Na2Cd3Se2S2 (Cmm2)

Na2Cd3Se2S2 was modelled from Na2Cd3Te4 (P-43m; itself a randomly generated crystal) by replacing Te by S, then replacing 50% of the S by Se in an ordered pattern.

VASP relaxed the cell in PBEsol, with PBE PAW potentials (Na_pv, S, Se, Cd), a 450 eV cutoff, Gaussian smearing of 0.02 eV. That geometry also served for the hybrid HSE06@PBE (GPAW) and LDA (GPAW). A copy was also relaxed with the machine-learned potential PET-OMAD-S.

Computing times, on virtual CPUs of a shared server
Method | k-points | One run
PBEsol (VASP) | 5×5×5 | not given
LDA (GPAW) | 5×5×5 | 2.3 min on 2 CPUs
HSE06@PBE (GPAW) | 3×3×3 | 3.1 min on 2 CPUs
PET-OMAD-S | n/a | under 1 s on 1 CPU
One run is the wall time to compute the 9-atom cell from scratch, at fixed geometry with those k-points, plus any analysis of its bands, orbitals and charges, which differs between methods.

The formation energy's elemental references include the S8 molecule.

Band gap (eV): PBEsol gives 1.03, HSE06@PBE gives 1.93, LDA gives 0.88
Formation energy (eV/atom): PBEsol gives −0.686, PET-OMAD-S gives −0.690
Volume per atom (Å³): PBEsol gives 26.04, PET-OMAD-S gives 26.03
Bulk modulus (GPa): PET-OMAD-S gives 37
Harmonic-mean electron mass (m_e): PBEsol gives 0.135
Harmonic-mean hole mass (m_e): PBEsol gives 0.36

In PBEsol the gap is direct; the valence edge is mainly Se p and S p.

At 0 K, PET-OMAD-S finds no imaginary vibration in a supercell of 72 atoms.

The crystal is orthorhombic (Cmm2). Its primitive cell in POSCAR format:
Na2Cd3Se2S2
1.0
6.1669 0 -0.0899
-0.0899 0 6.1669
0 -6.163 0
Na Cd Se S
2 3 2 2
Direct
0 0 0.0029
0.5 0.5 0.4568
0 0 0.5043
0.5 0 0.0112
0 0.5 0.0112
0.2574 0.2574 0.7576
0.7426 0.7426 0.7576
0.2355 0.7645 0.2492
0.7645 0.2355 0.2492